Relaxed structures: amorphous SiO2/HfO2 with an oxide layer of 75% Nd and 25% W

Each slab has the added oxide between SiO2 below and HfO2 above. Learned potentials melted, quenched and relaxed it. DFT then relaxed only its middle, for up to 12 steps.

A slab (Hf24Nd6O111Si24W2), relaxed in r2SCAN:
167
Lattice="10.5 0 0 0 10.5 0 0 0 30" pbc="T T F"
O 1.002 2.716 5.401
O 2.278 7.878 5.423
O 2.104 0.169 5.464
O 9.487 4.816 5.519
O 1.642 5.239 5.53
O 3.65 2.209 5.667
O 10.461 9.365 5.726
Si 0.465 4.179 5.944
Si 2.14 1.703 6.016
Si 1.547 9.244 6.005
O 4.192 6.049 6.109
Si 2.596 6.413 6.128
O 9.032 7.354 6.109
O 7.857 9.764 6.072
O 6.905 5.936 6.167
O 5.622 3.816 6.265
O 6.033 1.217 6.438
Si 8.516 5.862 6.38
Si 9.152 8.893 6.537
Si 4.952 2.414 6.614
Si 5.515 5.344 6.781
Si 6.982 0.121 7.14
O 0.287 3.91 7.534
O 1.738 9.137 7.608
O 2.01 1.713 7.652
O 2.138 6.531 7.683
O 8.753 5.523 7.944
O 6.092 9.52 7.97
O 8.085 0.843 8.124
O 4.447 2.524 8.165
O 9.304 9.105 8.173
O 5.449 5.414 8.417
O 3.814 0.083 8.532
Si 2.284 7.912 8.505
Si 9.769 4.477 8.634
Si 3.244 1.565 8.694
O 3.886 8.082 8.754
Si 4.805 9.402 8.941
Si 8.822 10.273 9.25
O 0.01 5.474 9.781
O 9.314 3.473 9.851
Si 4.772 5.523 9.919
O 1.472 7.836 9.877
O 10.049 0.532 10.058
O 3.009 1.994 10.199
O 3.147 5.752 10.159
O 8.104 9.357 10.342
O 5.143 9.379 10.518
O 5.057 4.133 10.743
O 5.524 6.773 10.673
Si 9.972 4.497 11.036
Si 2.166 6.822 10.985
Nd 9.425 7.64 11.257
Si 4.856 8.065 11.418
Si 10.466 0.334 11.646
Si 2.885 1.588 11.729
O 3.279 7.767 11.733
O 1.513 0.863 11.902
O 0.664 3.831 11.926
O 8.858 5.271 11.879
O 1.055 6.456 12.02
O 10.46 9.332 12.136
Si 4.748 3.877 12.323
O 4.05 0.743 12.433
O 3.113 3.171 12.461
O 9.647 1.343 12.627
O 5.732 2.64 12.809
O 5.261 8.27 12.942
Si 1.647 3.87 13.224
O 4.892 5.201 13.153
O 6.508 10.451 13.236
O 7.992 7.743 13.297
Si 5.372 1.095 13.362
Nd 7.551 4.803 13.874
Si 10.037 1.998 14.069
O 1.157 2.563 14.079
W 6.783 8.72 14.139
O 2.056 5.018 14.218
O 9.045 3.209 14.316
Nd 3.474 7.002 14.312
O 4.939 1.166 14.902
O 10.315 0.886 15.212
O 5.863 7.512 15.171
O 6.116 4.243 15.49
O 7.567 9.528 15.493
O 2.601 8.857 15.612
O 8.469 5.863 15.723
Nd 2.354 1.024 15.851
O 3.563 3.098 15.983
O 9.994 8.134 16.072
Hf 5.558 2.543 16.392
O 3.55 6.045 16.378
O 7.604 1.882 16.802
Hf 2.342 4.449 16.775
Nd 9.143 0.002 16.879
O 0.615 5.827 16.912
W 9.441 6.668 16.97
Nd 5.789 5.998 17.101
Hf 1.603 8.415 17.266
O 1.45 2.516 17.435
O 1.091 10.323 17.535
O 4.784 1.286 17.779
O 7.856 7.279 17.887
O 6.203 3.837 18.063
Hf 7.914 2.984 18.44
O 9.051 4.821 18.43
O 10.385 7.852 18.425
O 3.052 4.407 18.561
O 5.283 7.796 18.605
O 9.604 1.391 18.79
O 2.593 8.325 18.911
Hf 1.23 1.492 19.12
O 7.031 1.431 19.562
O 2.94 0.77 19.679
Hf 4.887 1.124 19.71
Hf 6.947 8.027 19.759
O 8.402 9.493 19.913
Hf 4.015 7.89 20.214
Hf 10.099 8.243 20.274
Hf 9.387 5.042 20.382
O 8.514 6.833 20.394
O 1.187 3.106 20.475
O 8.742 3.108 20.504
Hf 3.108 4.219 20.485
Hf 8.713 0.962 20.554
O 4.701 2.948 20.632
O 3.337 6.154 20.598
O 5.513 9.706 20.552
O 0.435 6.355 20.727
O 0.241 10.166 20.672
O 5.838 6.748 20.768
O 2.046 1.224 22.316
O 7.293 1.22 22.304
O 2.049 4.722 22.323
O 7.296 4.727 22.306
O 2.046 8.217 22.316
O 7.295 8.219 22.311
O 4.766 1.212 22.504
O 10.022 1.222 22.506
O 4.772 4.715 22.513
O 10.023 4.719 22.51
O 4.77 8.213 22.51
O 10.021 8.22 22.504
Hf 0.64 2.971 22.804
Hf 5.883 2.964 22.788
Hf 0.64 6.47 22.801
Hf 5.889 6.465 22.798
Hf 0.637 9.97 22.796
Hf 5.884 9.965 22.793
Hf 3.302 1.212 23.901
Hf 8.549 1.219 23.89
Hf 3.305 4.713 23.906
Hf 8.55 4.719 23.893
Hf 3.302 8.211 23.901
Hf 8.553 8.22 23.893
O 2.01 2.964 24.279
O 4.454 2.959 24.323
O 7.258 2.972 24.255
O 9.698 2.968 24.325
O 2.01 6.471 24.278
O 4.454 6.461 24.328
O 7.259 6.471 24.272
O 9.699 6.471 24.319
O 2.01 9.969 24.267
O 4.453 9.962 24.326
O 7.258 9.975 24.262
O 9.699 9.97 24.319

A slab (Hf24Nd6O111Si24W2), relaxed in r2SCAN:
167
Lattice="10.5 0 0 0 10.5 0 0 0 30" pbc="T T F"
O 3.56 4.599 5.291
O 1.228 3.155 5.494
O 6.222 5.467 5.545
O 5.62 2.829 5.617
O 1.014 5.761 5.644
O 0.452 0.403 5.888
Si 5.069 4.354 5.938
Si 2.032 4.522 5.943
O 6.392 0.08 6.002
O 8.871 6.285 5.959
O 6.923 8.059 6.066
O 0.21 8.219 6.149
Si 7.275 6.494 6.3
Si 10.4 6.647 6.445
Si 0.953 1.858 6.455
Si 6.131 1.59 6.569
Si 10.399 9.663 6.821
Si 7.186 9.444 6.881
O 8.786 9.761 6.992
O 2.431 1.623 7.064
O 7.603 1.926 7.128
O 10.278 2.245 7.509
O 4.848 4.446 7.544
O 2.263 4.556 7.555
O 5.017 1.381 7.723
O 8.531 4.134 7.884
O 7.056 6.276 7.892
Si 8.781 2.547 8.016
O 0.083 6.417 8.055
Si 3.51 1.493 8.257
O 0.661 9.747 8.267
O 6.623 9.384 8.416
Si 3.548 4.322 8.514
Si 7.683 5.137 8.823
O 3.064 0.186 9.066
O 3.448 2.837 9.161
O 8.581 2.04 9.511
Si 1.728 9.863 9.483
Si 10.273 6.176 9.65
O 3.644 5.392 9.709
O 6.557 4.469 9.776
O 8.735 5.733 9.854
O 2.451 8.507 10.029
Si 6.675 9.249 10.024
O 0.715 4.978 10.172
O 5.226 8.701 10.447
O 0.827 0.194 10.535
O 7.902 8.367 10.589
O 7.004 0.203 10.662
O 10.305 7.415 10.704
Si 7.865 1.52 10.849
Si 3.724 8.551 11.098
O 1.1 2.626 11.271
Si 3.694 5.482 11.324
Si 6.479 4.14 11.362
O 6.787 2.547 11.475
Si 0.348 1.256 11.615
Si 0.988 4.233 11.604
Si 9.107 8.037 11.658
O 9.194 1.487 11.828
O 3.816 7.036 11.768
O 5.031 4.701 11.885
O 2.466 4.754 12.057
O 3.432 9.724 12.114
O 9.912 9.282 12.326
O 7.489 4.774 12.412
O 10.392 4.41 12.729
O 8.417 7.362 12.943
O 0.737 0.751 13.13
Si 10.389 9.929 13.735
Nd 8.789 3.397 13.822
Nd 6.709 6.408 13.871
Nd 3.022 10.494 14.167
O 6.506 2.422 14.434
O 1.064 9.122 14.556
O 9.127 10.371 14.597
O 4.58 9.041 14.688
O 7.95 5.057 15.158
O 1.453 1.429 15.611
O 4.228 1.373 15.813
O 10.221 3.593 15.777
O 2.534 3.982 15.783
O 6.513 7.628 15.886
W 5.792 2.193 16.008
Nd 8.363 9.003 16.206
O 9.989 7.351 16.276
W 1.276 2.915 16.465
O 3.115 7.114 16.476
Hf 4.698 8.376 16.454
Hf 1.246 8.31 16.557
O 5.523 3.831 16.677
O 6.873 0.932 16.786
O 2.855 9.727 16.801
Nd 9.194 5.39 16.999
O 0.017 9.856 17.131
Nd 3.605 5.104 17.531
O 1.115 5.24 17.837
O 2.62 2.538 17.987
O 0.196 2.448 18.081
O 5.162 9.654 18.106
Hf 3.342 0.51 18.219
O 5.291 6.951 18.407
O 8.237 9.737 18.429
O 7.877 7.034 18.453
Hf 9.97 0.49 18.642
O 5.014 1.747 18.559
O 1.3 7.824 18.613
O 8.312 1.783 18.753
Hf 6.669 0.548 18.912
O 7.79 4.702 19.015
Si 6.621 5.977 19.094
O 1.492 0.406 19.178
O 5.413 4.771 19.367
Hf 1.209 5.876 19.703
Hf 1.418 2.727 19.824
O 2.717 4.401 19.864
Hf 4.904 8.325 19.943
O 3.449 9.704 19.919
Hf 8.418 8.301 19.98
Hf 4.75 3.076 20.101
Hf 8.65 3.229 20.09
O 10.437 4.277 20.103
Hf 1.535 8.986 20.181
O 10.047 9.57 20.168
O 6.589 9.474 20.291
O 6.564 2.069 20.528
O 6.627 6.855 20.543
O 10.112 6.994 20.534
O 2.969 7.179 20.499
O 10.141 1.778 20.551
O 3.162 1.862 20.558
O 1.358 3.012 22.166
O 4.861 3.016 22.163
O 8.352 3.019 22.167
O 1.375 8.261 22.159
O 4.868 8.265 22.159
O 8.36 8.266 22.166
O 1.363 0.486 22.355
O 4.867 0.489 22.354
O 8.365 0.489 22.357
O 1.367 5.734 22.359
O 4.867 5.737 22.361
O 8.367 5.74 22.369
Hf 3.115 1.603 22.644
Hf 6.615 1.608 22.646
Hf 10.114 1.602 22.648
Hf 10.119 6.85 22.649
Hf 3.119 6.853 22.645
Hf 6.615 6.856 22.651
Hf 1.369 9.514 23.744
Hf 4.868 9.518 23.743
Hf 8.366 9.519 23.749
Hf 1.365 4.266 23.751
Hf 4.863 4.266 23.751
Hf 8.362 4.267 23.756
O 3.114 2.972 24.118
O 6.608 2.974 24.124
O 10.109 2.97 24.122
O 3.122 8.223 24.117
O 6.612 8.225 24.123
O 10.124 8.221 24.116
O 3.116 0.165 24.169
O 6.618 0.168 24.171
O 10.117 0.161 24.174
O 3.113 5.416 24.177
O 6.613 5.417 24.181
O 10.119 5.412 24.181

A slab (Hf24Nd6O111Si24W2), relaxed in r2SCAN:
167
Lattice="10.5 0 0 0 10.5 0 0 0 30" pbc="T T F"
O 8.038 7.598 5.368
O 9.515 9.741 5.391
O 1.297 8.131 5.454
O 1.598 0.231 5.618
O 1.614 5.299 5.571
O 8.597 4.931 5.754
O 6.602 9.758 5.847
O 2.584 2.646 5.867
Si 8.099 9.102 5.998
Si 0.568 9.525 5.951
O 4.185 0.449 6.329
Si 8.619 6.443 6.332
Si 1.216 6.733 6.294
O 0.085 3.268 6.366
Si 1.607 3.85 6.375
Si 2.69 1.112 6.45
O 10.165 6.702 6.734
Si 9.147 3.828 6.829
O 7.977 2.748 6.995
Si 5.559 10.349 6.987
O 2.138 6.81 7.629
O 8.351 9.051 7.61
O 0.426 9.484 7.577
O 6.371 1.012 7.734
O 7.773 6.522 7.705
O 2.039 4.202 7.894
O 2.243 1.185 8.02
O 9.152 0.88 8.195
Si 7.746 1.691 8.191
O 5.19 9.317 8.219
O 9.245 4.48 8.338
Si 9.56 9.828 8.365
Si 2.451 5.575 8.642
Si 8.066 5.465 8.885
O 4.051 5.562 8.887
O 6.657 4.666 8.964
Si 2.346 1.134 9.644
O 7.457 2.203 9.707
Si 5.031 9.873 9.737
Si 5.29 4.996 9.793
O 1.271 5.62 9.755
O 9.656 9.276 9.865
O 3.785 0.402 9.956
O 9.014 6.069 10.166
O 2.452 2.608 10.314
O 1.046 0.46 10.358
O 6.378 10.459 10.462
O 4.785 3.712 10.627
O 4.624 8.622 10.639
Si 0.013 5.601 10.8
O 5.73 6.156 10.818
Si 7.366 1.219 11.015
Si 10.193 10.283 11.036
O 8.93 0.814 11.252
Si 3.39 3.359 11.397
O 10.217 4.232 11.627
Si 5.118 7.412 11.616
O 2.68 4.71 11.923
O 0.788 6.612 11.924
O 3.619 7.08 12.178
O 6.637 1.613 12.379
O 10.383 9.576 12.436
Si 2.302 6.203 12.489
O 6.255 8.051 12.534
O 3.724 2.424 12.654
Nd 5.12 10.181 13.033
Si 9.809 4.256 13.268
Nd 8.845 7.912 13.403
O 8.966 5.613 13.454
O 2.597 0.336 13.66
O 9.028 2.902 13.765
O 0.755 4.084 14.037
Si 3.353 1.679 14.106
O 2.231 6.168 14.103
Nd 0.194 1.079 14.284
Nd 6.595 3.049 14.46
O 6.91 9.728 14.525
O 4.196 4.306 14.648
O 4.824 1.391 14.726
O 4.571 8.589 14.697
O 9.507 9.766 14.915
O 2.323 2.504 15.046
W 2.458 4.49 14.954
O 6.809 6.921 15.334
O 9.667 7.346 15.534
W 6.085 8.558 15.605
O 7.304 1.799 16.193
O 7.425 4.459 16.183
Si 9.47 8.85 16.244
O 10.355 1.648 16.499
O 2.284 4.9 16.61
Hf 8.441 6.173 16.736
O 9.791 4.668 16.861
O 7.98 8.559 16.882
Hf 8.734 2.962 17.023
O 5.394 9.136 17.219
O 0.11 9.303 17.271
Nd 5.83 1.289 17.991
Hf 0.743 1.134 18.286
O 9.834 6.817 18.421
O 4.677 3.279 18.467
O 2.015 2.679 18.614
O 7.35 3.176 18.631
Nd 0.851 4.805 18.6
O 7.323 6.383 18.551
O 4.816 6.477 18.735
O 2.102 10.066 18.67
O 9.821 2.608 18.831
O 2.007 6.835 18.791
Hf 6.07 8.183 18.975
O 7.002 10.046 18.989
Hf 5.847 4.758 19.1
Hf 0.711 8.392 19.059
O 10.113 0.049 19.51
O 4.497 1.14 19.928
Hf 3.353 2.95 20.149
O 4.527 8.537 20.143
Hf 8.719 6.53 20.213
Hf 3.358 6.558 20.243
Hf 8.546 3.17 20.326
O 9.76 4.832 20.34
Hf 3.225 10.156 20.342
Hf 8.454 9.979 20.352
O 9.777 8.242 20.5
O 4.566 4.732 20.577
O 2.125 4.789 20.635
O 7.245 4.79 20.712
O 7.257 8.131 20.686
O 2.072 1.326 20.831
O 7.702 1.348 20.803
O 2.029 8.354 20.784
O 3.242 3.049 22.417
O 8.494 3.048 22.421
O 3.244 6.549 22.414
O 8.496 6.547 22.419
O 3.244 10.049 22.415
O 8.495 10.049 22.419
O 0.714 3.049 22.612
O 5.964 3.047 22.611
O 0.715 6.549 22.611
O 5.968 6.547 22.61
O 0.716 10.049 22.608
O 5.966 10.049 22.612
Hf 1.83 1.3 22.898
Hf 7.082 1.299 22.904
Hf 1.83 4.8 22.898
Hf 7.081 4.797 22.902
Hf 1.831 8.299 22.896
Hf 7.082 8.298 22.901
Hf 4.493 3.046 24.002
Hf 9.744 3.048 24.005
Hf 4.495 6.547 23.998
Hf 9.745 6.548 24.004
Hf 4.494 10.047 24.001
Hf 9.747 10.047 24.002
O 0.392 1.297 24.425
O 3.199 1.3 24.373
O 5.641 1.297 24.428
O 8.451 1.3 24.379
O 0.392 4.799 24.426
O 3.198 4.803 24.372
O 5.639 4.796 24.424
O 8.449 4.8 24.378
O 0.393 8.299 24.424
O 3.2 8.302 24.371
O 5.641 8.297 24.424
O 8.45 8.301 24.377

A slab (Hf24Nd6O111Si24W2), relaxed in r2SCAN:
167
Lattice="10.5 0 0 0 10.5 0 0 0 30" pbc="T T F"
O 3.55 8.438 5.311
O 6.117 7.909 5.373
O 8.722 7.001 5.544
O 0.806 8.001 5.506
O 2.307 5.9 5.753
Si 2.321 7.546 5.933
O 5.354 0.035 5.971
O 6.654 5.325 6.014
Si 4.986 8.916 5.998
Si 7.18 6.887 6.104
O 6.625 2.439 6.375
Si 10.06 7.42 6.41
O 7.717 10.283 6.839
Si 6.469 0.862 6.895
O 0.992 3.598 6.946
Si 6.401 3.985 6.956
Si 1.484 5.181 7.001
O 0.138 6.085 7.171
O 4.889 4.062 7.526
O 2.421 7.739 7.548
O 9.618 8.591 7.462
O 7.299 7.582 7.589
O 4.834 8.659 7.604
Si 8.091 9.01 7.826
O 7.447 4.266 8.155
O 2.571 5.163 8.227
Si 1.266 2.675 8.281
O 0.709 1.144 8.394
Si 3.432 8.661 8.398
O 2.777 10.134 8.391
O 6.251 1.048 8.52
O 2.889 2.609 8.472
Si 3.678 4.028 8.592
Si 1.526 0.08 9.337
O 7.761 9.435 9.325
O 0.601 3.526 9.501
Si 7.424 4.895 9.648
Si 6.945 0.253 9.76
O 3.599 8.187 9.902
O 0.605 9.36 9.866
O 6.103 5.797 9.974
O 8.732 5.757 10.004
O 4.159 4.21 10.148
O 8.048 1.152 10.47
O 2.131 0.753 10.682
O 7.435 3.621 10.654
O 5.777 10.296 10.756
Si 0.541 3.632 11.102
Si 4.965 5.309 11.059
Si 8.187 2.438 11.413
Si 3.295 7.884 11.448
Si 0.318 8.86 11.42
Si 9.375 6.071 11.473
O 9.79 7.606 11.461
O 9.803 2.674 11.593
O 0.203 5.125 11.599
O 3.911 6.406 11.625
O 1.863 3.03 11.805
O 1.777 8.184 11.885
Si 2.493 1.538 12.058
Si 4.995 10.34 12.136
O 4.126 1.218 12.203
O 5.856 4.863 12.35
O 4.188 8.947 12.345
O 10.222 10.02 12.317
O 8.326 5.702 12.671
O 7.712 2.11 12.905
O 1.808 0.929 13.374
O 3.937 3.544 13.351
Si 6.878 5.551 13.439
O 5.947 10.383 13.458
Nd 9.985 1.283 13.729
O 6.337 7.05 13.773
Nd 5.696 2.424 14.112
O 2.485 5.765 14.228
Si 3.043 4.293 14.415
Hf 5.803 8.71 14.605
O 9.804 3.674 14.761
O 6.822 4.614 14.769
O 1.989 3.253 15.092
O 4 8.613 15.263
Nd 2.24 10.211 15.347
O 10.287 10.248 15.322
O 9.582 6.598 15.392
O 4.039 1.28 15.491
O 4.076 4.406 15.88
W 9.902 4.944 15.971
O 7.022 8.758 16.144
Nd 3.056 6.694 16.174
O 6.705 1.333 16.256
Hf 3.136 2.606 16.584
Nd 9.463 8.715 16.568
O 1.425 8.307 16.762
O 0.98 5.078 16.91
O 1.662 1.259 16.96
O 8.663 4.631 17.193
Nd 6.289 4.85 17.291
O 5.175 6.879 17.293
O 5.036 2.658 17.824
W 6.383 1.257 17.968
Hf 6.308 8.315 18.069
O 5.213 10.202 18.094
O 7.65 6.859 18.369
O 7.679 10.199 18.391
O 7.599 2.518 18.509
O 0.095 3.039 18.633
O 2.598 3.123 18.61
O 2.631 6.477 18.553
O 10.412 9.64 18.731
O 2.59 10.048 18.712
Hf 1.463 8.299 18.77
Hf 1.287 1.313 18.942
Hf 1.157 4.819 19.013
O 0.033 6.836 18.982
O 5.027 4.842 19.53
O 5.112 8.219 19.809
O 5.206 1.346 19.963
Hf 9.047 2.995 20.024
Hf 4.11 3.061 19.985
Hf 8.828 6.388 20.011
Hf 4.096 10.11 19.989
Hf 3.976 6.492 20.055
Hf 8.907 10.178 20.061
O 10.279 1.219 20.26
O 10.214 4.774 20.344
O 2.678 1.343 20.499
O 7.764 4.704 20.46
O 2.615 4.803 20.539
O 2.595 8.205 20.53
O 8.149 8.298 20.529
O 7.842 1.286 20.615
O 3.809 3.03 22.163
O 9.058 3.028 22.161
O 3.81 6.519 22.161
O 9.058 6.525 22.161
O 3.812 10.02 22.157
O 9.064 10.022 22.161
O 6.535 10.021 22.349
O 1.279 3.023 22.352
O 6.529 3.025 22.355
O 1.28 6.522 22.352
O 6.53 6.523 22.358
O 1.284 10.023 22.359
Hf 2.396 1.274 22.642
Hf 7.647 1.275 22.637
Hf 2.399 4.774 22.644
Hf 7.648 4.774 22.643
Hf 2.399 8.272 22.639
Hf 7.651 8.272 22.643
Hf 5.061 3.023 23.748
Hf 10.31 3.023 23.746
Hf 5.061 6.521 23.749
Hf 10.312 6.522 23.746
Hf 5.064 10.02 23.741
Hf 10.311 10.022 23.748
O 3.764 1.275 24.113
O 9.012 1.277 24.114
O 3.765 4.78 24.122
O 9.016 4.78 24.119
O 3.768 8.273 24.111
O 9.018 8.275 24.118
O 0.955 1.274 24.171
O 6.206 1.27 24.162
O 0.959 4.771 24.169
O 6.209 4.77 24.173
O 0.961 8.27 24.169
O 6.211 8.274 24.17

A slab (Hf24Nd6O111Si24W2), relaxed in r2SCAN:
167
Lattice="10.5 0 0 0 10.5 0 0 0 30" pbc="T T F"
O 10.174 3.996 5.388
O 0.719 6.55 5.456
O 10.313 9.225 5.549
O 7.575 3.194 5.69
O 9.475 1.37 5.779
O 2.319 4.42 5.766
O 6.128 1.006 5.866
O 4.923 3.544 6.041
Si 0.816 5 6.02
Si 9.132 2.937 6.096
Si 0.765 8.012 6.16
O 2.261 8.677 6.22
O 4.152 6.164 6.309
Si 10.264 0.127 6.433
Si 6.217 2.586 6.367
O 5.412 8.695 6.443
Si 3.755 4.588 6.539
O 3.888 0.28 6.619
O 1.303 0.606 6.649
Si 5.433 10.312 6.76
Si 2.505 10.096 7.022
Si 4.936 7.294 7.185
O 0.504 5.069 7.618
O 6.242 6.45 7.632
O 9.269 3.171 7.701
O 0.287 7.834 7.704
O 9.679 10.195 7.896
O 6.409 2.52 7.992
O 3.454 4.271 8.103
O 8.171 8.088 8.053
O 6.099 10.469 8.243
Si 9.75 4.507 8.486
O 4.032 7.667 8.489
Si 9.619 8.668 8.454
O 8.523 5.543 8.612
Si 7.463 6.754 8.625
O 2.544 9.824 8.614
Si 6.594 1.3 9.053
O 8.114 0.867 9.581
Si 3.491 4.344 9.678
O 6.458 7.038 9.926
Si 4.786 7.129 9.909
O 9.934 3.967 9.966
O 1.424 1.354 10.144
O 1.992 4.003 10.112
O 9.567 8.957 10.067
Si 2.308 10.434 10.143
O 4.016 5.758 10.17
O 4.514 3.284 10.298
O 5.898 1.405 10.498
Si 8.649 10.285 10.673
O 3.747 0.427 10.824
Si 1.551 2.738 11.021
O 1.728 9.251 11.032
Si 4.425 1.946 11.237
O 4.462 7.905 11.31
Si 9.876 4.505 11.514
O 10.373 6.038 11.499
O 7.523 9.564 11.528
O 9.748 0.448 11.676
O 2.876 2.474 11.949
O 0.471 3.348 12.087
O 8.442 4.293 12.192
Nd 0.344 8.05 12.217
Nd 5.552 9.915 12.389
O 5.089 1.935 12.766
O 5.053 5.618 12.775
Si 4.377 7.059 12.812
Si 10.137 0.559 13.248
Nd 6.513 3.987 13.182
O 2.726 6.875 13.154
O 1.188 0.748 13.541
O 5 8.176 13.749
O 9.331 1.875 13.856
O 9.628 9.648 13.939
Nd 2.63 2.327 14.237
O 0.321 6.019 14.161
O 6.529 10.439 14.529
W 1.897 6.295 14.784
O 2.737 4.716 14.928
O 7.008 5.511 15.015
O 6.468 2.533 15.22
Si 5.717 1.067 15.342
Si 9.748 2.404 15.317
O 1.837 8.173 15.269
O 4.138 1.104 15.44
O 0.758 2.79 15.669
Nd 8.278 9.52 15.774
O 8.91 3.699 15.938
O 8.944 7.206 15.851
O 9.104 1.207 16.293
W 7.705 6.12 16.495
O 1.503 6.213 16.794
O 6.29 0.77 16.931
Hf 7.526 2.559 17.005
O 6.643 7.45 17.084
O 3.98 7.644 17.128
Hf 2.137 8.137 17.213
O 6.668 4.402 17.405
Nd 0.399 4.27 17.555
O 8.869 5.672 18.08
O 1.248 9.783 18.224
O 8.97 9.792 18.289
O 1.288 2.279 18.403
O 9.163 2.57 18.445
O 3.813 9.699 18.442
O 4.046 2.618 18.512
Hf 5.05 0.782 18.648
Hf 5.214 7.968 18.654
Hf 10.498 0.757 18.765
O 4.599 5.96 18.898
O 6.577 2.234 19.025
Hf 5.408 4.139 18.993
O 6.253 9.822 19.335
O 1.92 7.617 19.375
O 1.773 4.532 19.565
O 7.009 7.46 19.692
Hf 2.557 2.589 19.957
Hf 8.392 6.05 20.032
Hf 8.101 9.294 19.968
Hf 2.549 9.58 20.027
Hf 2.951 6.047 20.091
Hf 8.199 2.779 20.162
O 6.959 4.494 20.201
O 1.371 0.741 20.357
O 3.995 0.831 20.469
O 9.104 0.796 20.467
O 4.129 7.943 20.528
O 4.068 4.164 20.614
O 9.474 4.306 20.573
O 9.4 7.77 20.555
O 2.901 2.557 22.187
O 8.152 2.559 22.192
O 2.892 6.043 22.19
O 8.142 6.043 22.192
O 2.899 9.546 22.189
O 8.151 9.546 22.19
O 0.175 2.548 22.382
O 5.426 2.552 22.384
O 0.169 6.045 22.386
O 5.418 6.051 22.391
O 0.175 9.543 22.378
O 5.421 9.547 22.386
Hf 4.311 0.801 22.674
Hf 9.562 0.795 22.672
Hf 4.305 4.299 22.677
Hf 9.552 4.295 22.678
Hf 4.305 7.798 22.677
Hf 9.557 7.794 22.674
Hf 1.643 2.548 23.77
Hf 6.894 2.551 23.774
Hf 1.638 6.043 23.774
Hf 6.889 6.048 23.777
Hf 1.641 9.543 23.77
Hf 6.892 9.548 23.772
O 2.933 0.8 24.138
O 8.185 0.8 24.139
O 2.929 4.297 24.148
O 2.93 7.796 24.145
O 8.182 7.796 24.143
O 0.494 0.793 24.197
O 5.745 0.799 24.2
O 0.487 4.295 24.204
O 5.738 4.299 24.206
O 8.179 4.299 24.153
O 0.49 7.796 24.202
O 5.74 7.803 24.207
